Orthorhombic AuAsTe from first principles

The starting structure is a guess, made by putting other elements into another crystal's structure, and relaxing or resizing it with learned potentials.

PBEsol: plane-wave DFT (our DFT code), gave the structure
SevenNet-l3i5: machine-learned potential, relaxed for itself

Computing times, on virtual CPUs of a shared AMD EPYC server
Method | k-points | One run
PBEsol (our DFT code) | 3×8×6 | 97 s on 1 CPU
r2SCAN (VASP) | 3×8×6 | not given
mBEEF (VASP) | 3×8×6 | not given
N12-SX (VASP) | 2×4×3 | not given
HSE06 (our DFT code) | 2×4×3 | 1.7 min on 2 CPUs
SevenNet-l3i5 | n/a | under 1 s on 1 CPU
One run is the wall time to compute the 12-atom cell from scratch, at fixed geometry with those k-points, plus any analysis of its bands, orbitals and charges, which differs between methods.

PBEsol: This metal's shear constants change too much with the k-mesh or smearing to give. The density of states is a broadened average over interpolated bands, and can be 20% or more from the value at the Fermi level itself.

Method | Formation energy (eV/atom) | Volume per atom (Å³) | Density of states within 0.4 eV of E_F (states/eV per atom) | Highest phonon at Γ (cm⁻¹)
PBEsol | 0.058 | 27.41 | 0.29 | 215
SevenNet-l3i5 | −0.015 | 29.36 | n/a | 203

It has no band gap in PBEsol.

At 0 K, SevenNet-l3i5 finds almost no stiffness against one strain. In PBEsol it is unstable against its elements.

data_AuAsTe
_symmetry_space_group_name_H-M 'Pnma'
_symmetry_Int_Tables_number 62
_cell_length_a 12.789
_cell_length_b 4.475
_cell_length_c 5.748
_cell_angle_alpha 90
_cell_angle_beta 90
_cell_angle_gamma 90
loop_
_atom_site_label
_atom_site_fract_x
_atom_site_fract_y
_atom_site_fract_z
As1 0.0153 0.25 0.394
Te1 0.3386 0.25 0.3402
Au1 0.1556 0.25 0.0969